Relaxed crystal structures

GaSnO2 (P63/mmc), relaxed in r2SCAN+rVV10:
{"group": "P6_3/mmc", "cell": {"a": 2.999, "c": 13.135}, "sites": [["Ga", "2a", 0, 0, 0], ["Sn", "2b", 0, 0, 0.25], ["O", "4f", "1/3", "2/3", 0.0787]]}

GaSnO2 (Immm), relaxed in r2SCAN+rVV10:
{"group": "Immm", "cell": {"a": 3.532, "b": 3.856, "c": 17.977}, "sites": [["Ga", "4i", 0, 0, 0.0672], ["Sn", "4i", 0, 0, 0.3211], ["O", "4j", 0.5, 0, 0.1181], ["O", "4j", 0.5, 0, 0.3914]]}

GaGeO2 (C2/m), no spin, relaxed in r2SCAN+rVV10:
{"group": "C2/m", "cell": {"a": 17.568, "b": 3.048, "c": 4.694, "beta": 103.52}, "sites": [["Ga", "4i", 0.0705, 0, 0.0769], ["Ge", "4i", 0.6806, 0, 0.6683], ["O", "4i", 0.6177, 0, 0.2785], ["O", "4i", 0.1216, 0, 0.7615]]}

GaSnO2 (C2/m), relaxed in r2SCAN+rVV10:
{"group": "C2/m", "cell": {"a": 12.279, "b": 3.091, "c": 13.308, "beta": 114.56}, "sites": [["Ga", "4i", 0.1137, 0, 0.132], ["Ga", "4i", 0.3578, 0, 0.0895], ["Sn", "4i", 0.8681, 0, 0.3357], ["Sn", "4i", 0.6297, 0, 0.4356], ["O", "4i", 0.8735, 0, 0.1823], ["O", "4i", 0.1759, 0, 0.0255], ["O", "4i", 0.5275, 0, 0.1181], ["O", "4i", 0.2375, 0, 0.2706]]}

GaSnO2 (C2/m), relaxed in r2SCAN+rVV10:
{"group": "C2/m", "cell": {"a": 12.31, "b": 3.089, "c": 61.557, "beta": 90.05}, "sites": [["Ga", "4i", 0.0545, 0, 0.0265], ["Ga", "4i", 0.4891, 0, 0.1552], ["Ga", "4i", 0.3803, 0, 0.1023], ["Ga", "4i", 0.9225, 0, 0.2837], ["Ga", "4i", 0.8141, 0, 0.2312], ["Ga", "4i", 0.3194, 0, 0.0172], ["Ga", "4i", 0.7541, 0, 0.146], ["Ga", "4i", 0.1154, 0, 0.1116], ["Ga", "4i", 0.1872, 0, 0.275], ["Ga", "4i", 0.5498, 0, 0.2403], ["Sn", "4i", 0.7174, 0, 0.0644], ["Sn", "4i", 0.152, 0, 0.1932], ["Sn", "4i", 0.5844, 0, 0.3231], ["Sn", "4i", 0.3389, 0, 0.3536], ["Sn", "4i", 0.1567, 0, 0.3845], ["Sn", "4i", 0.9278, 0, 0.3937], ["Sn", "4i", 0.7412, 0, 0.4252], ["Sn", "4i", 0.5176, 0, 0.4432], ["Sn", "4i", 0.3212, 0, 0.4705], ["Sn", "4i", 0.0967, 0, 0.4858], ["O", "4i", 0.7921, 0, 0.0352], ["O", "4i", 0.2269, 0, 0.164], ["O", "4i", 0.6427, 0, 0.0936], ["O", "4i", 0.6615, 0, 0.2933], ["O", "4i", 0.0767, 0, 0.2224], ["O", "4i", 0.1636, 0, 0.0052], ["O", "4i", 0.5983, 0, 0.134], ["O", "4i", 0.2711, 0, 0.1235], ["O", "4i", 0.0328, 0, 0.2628], ["O", "4i", 0.7046, 0, 0.2524], ["O", "4i", 0.4757, 0, 0.0234], ["O", "4i", 0.9104, 0, 0.1522], ["O", "4i", 0.9591, 0, 0.1054], ["O", "4i", 0.3435, 0, 0.2808], ["O", "4i", 0.3932, 0, 0.2342], ["O", "4i", 0.1197, 0, 0.0535], ["O", "4i", 0.5544, 0, 0.1822], ["O", "4i", 0.315, 0, 0.0753], ["O", "4i", -0.0146, 0, 0.3109], ["O", "4i", 0.7493, 0, 0.2042]]}

Ga4SnO8 (C2/m), no spin, relaxed in r2SCAN+rVV10:
{"group": "C2/m", "cell": {"a": 12.068, "b": 3.09, "c": 10.479, "beta": 130.35}, "sites": [["Ga", "4i", 0.172, 0, 0.2082], ["Ga", "4i", 0.3934, 0, 0.1327], ["Sn", "2c", 0, 0, 0.5], ["O", "4i", 0.9427, 0, 0.2714], ["O", "4i", 0.1854, 0, 0.0402], ["O", "4i", 0.5789, 0, 0.1833], ["O", "4i", 0.3536, 0, 0.4185]]}

GaSnO2 (P-3), relaxed in r2SCAN+rVV10:
{"group": "P-3", "cell": {"a": 4.979, "c": 18.226}, "sites": [["Ga", "2d", "1/3", "2/3", 0.0174], ["Ga", "2c", 0, 0, 0.1149], ["Ga", "2d", "2/3", "1/3", 0.1332], ["Sn", "2d", "1/3", "2/3", 0.2276], ["Sn", "2d", "1/3", "2/3", 0.3816], ["Sn", "2c", 0, 0, 0.4221], ["O", "6g", 0.3569, 0.3303, 0.0617], ["O", "6g", 0.3206, 0.0226, 0.1849]]}

GaSnO2 (Pna21), relaxed in r2SCAN+rVV10:
{"group": "Pna2_1", "cell": {"a": 11.17, "b": 8.882, "c": 4.965}, "sites": [["Ga", "4a", 0.3478, 0.4383, 0.2492], ["Ga", "4a", 0.1296, 0.156, 0.2549], ["Sn", "4a", 0.3506, 0.2368, 0.7667], ["Sn", "4a", 0.5442, 0.0779, 0.5315], ["O", "4a", -0.0178, 0.1312, 0.0753], ["O", "4a", 0.251, 0.2794, 0.103], ["O", "4a", 0.1951, 0.1187, 0.6012], ["O", "4a", 0.1804, 0.9533, 0.112]]}

Ga2O3 (R-3c), no spin, relaxed in r2SCAN+rVV10:
{"group": "R-3c", "cell": {"a": 4.975, "c": 13.4}, "sites": [["Ga", "12c", 0, 0, 0.3555], ["O", "18e", 0.3036, 0, 0.25]]}

GaSnO2 (P-3), relaxed in r2SCAN+rVV10:
{"group": "P-3", "cell": {"a": 4.994, "c": 34.383}, "sites": [["Ga", "2d", "1/3", "2/3", 0.0087], ["Ga", "2c", 0, 0, 0.0559], ["Ga", "2d", "2/3", "1/3", 0.0736], ["Ga", "2d", "1/3", "2/3", 0.1209], ["Ga", "2c", 0, 0, 0.138], ["Ga", "2d", "1/3", "2/3", 0.2043], ["Sn", "2d", "2/3", "1/3", 0.194], ["Sn", "2c", 0, 0, 0.2642], ["Sn", "2d", "2/3", "1/3", 0.3309], ["Sn", "2d", "1/3", "2/3", 0.3531], ["Sn", "2d", "1/3", "2/3", 0.4365], ["Sn", "2c", 0, 0, 0.4584], ["O", "6g", 0.3633, 0.3334, 0.0324], ["O", "6g", 0.3031, -0.0006, 0.0971], ["O", "6g", 0.0319, 0.6691, 0.1618], ["O", "6g", 0.9969, 0.3393, 0.2287]]}

GaSnO2 (C2/m), relaxed in r2SCAN+rVV10:
{"group": "C2/m", "cell": {"a": 11.962, "b": 3.097, "c": 65.516, "beta": 99.73}, "sites": [["Ga", "4i", 0.079, 0, 0.026], ["Ga", "4i", 0.633, 0, 0.1499], ["Ga", "4i", 0.4749, 0, 0.098], ["Ga", "4i", 0.1874, 0, 0.274], ["Ga", "4i", 1.0288, 0, 0.222], ["Ga", "4i", 0.3337, 0, 0.0164], ["Ga", "4i", 0.8877, 0, 0.1404], ["Ga", "4i", 0.2202, 0, 0.1076], ["Ga", "4i", 0.4415, 0, 0.2644], ["Ga", "4i", 0.7741, 0, 0.2315], ["Sn", "4i", 0.777, 0, 0.062], ["Sn", "4i", 0.3309, 0, 0.186], ["Sn", "4i", 0.8867, 0, 0.3108], ["Sn", "4i", 0.2244, 0, 0.3569], ["Sn", "4i", 0.4907, 0, 0.3629], ["Sn", "4i", 0.2752, 0, 0.4036], ["Sn", "4i", 0.5449, 0, 0.4085], ["Sn", "4i", 0.3238, 0, 0.4516], ["Sn", "4i", 0.5887, 0, 0.4545], ["Sn", "4i", 0.3674, 0, 0.498], ["O", "4i", 0.8204, 0, 0.0335], ["O", "4i", 0.3743, 0, 0.1575], ["O", "4i", 0.7335, 0, 0.0904], ["O", "4i", 0.9282, 0, 0.2816], ["O", "4i", 0.2872, 0, 0.2144], ["O", "4i", 0.1669, 0, 0.0049], ["O", "4i", 0.7209, 0, 0.1289], ["O", "4i", 0.387, 0, 0.119], ["O", "4i", 0.275, 0, 0.253], ["O", "4i", 0.9407, 0, 0.243], ["O", "4i", 0.4971, 0, 0.0228], ["O", "4i", 0.051, 0, 0.1468], ["O", "4i", 0.0568, 0, 0.1012], ["O", "4i", 0.6048, 0, 0.2708], ["O", "4i", 0.6107, 0, 0.2252], ["O", "4i", 0.1661, 0, 0.0521], ["O", "4i", 0.72, 0, 0.176], ["O", "4i", 0.3879, 0, 0.0719], ["O", "4i", 0.271, 0, 0.3004], ["O", "4i", 0.9417, 0, 0.1959]]}

GaSnO2 (P21/c), relaxed in r2SCAN+rVV10:
{"group": "P2_1/c", "cell": {"a": 35.307, "b": 4.966, "c": 5.355, "beta": 90.31}, "sites": [["Ga", "4e", 0.1098, 0.0009, 0.3871], ["Ga", "4e", 0.1524, 0.501, 0.335], ["Ga", "4e", 0.2119, 0.001, 0.4512], ["Ga", "4e", 0.2546, 0.5008, 0.3991], ["Sn", "4e", 0.0425, 0.0001, 0.7619], ["Sn", "4e", 0.322, 0.5009, 1.0244], ["Sn", "4e", 0.4084, 0.114, 1.0008], ["Sn", "4e", 0.4605, 0.6006, 0.9996], ["O", "4e", 0.0593, 0.6305, 0.9049], ["O", "4e", 0.0995, 0.1524, 0.7413], ["O", "4e", 0.1311, 0.6961, 0.6111], ["O", "4e", 0.1621, 0.1529, 0.4791], ["O", "4e", 0.2023, 0.6529, 0.3071], ["O", "4e", 0.2333, 0.1961, 0.1752], ["O", "4e", 0.2649, 0.6526, 0.045], ["O", "4e", 0.3051, 0.1304, 0.8812]]}
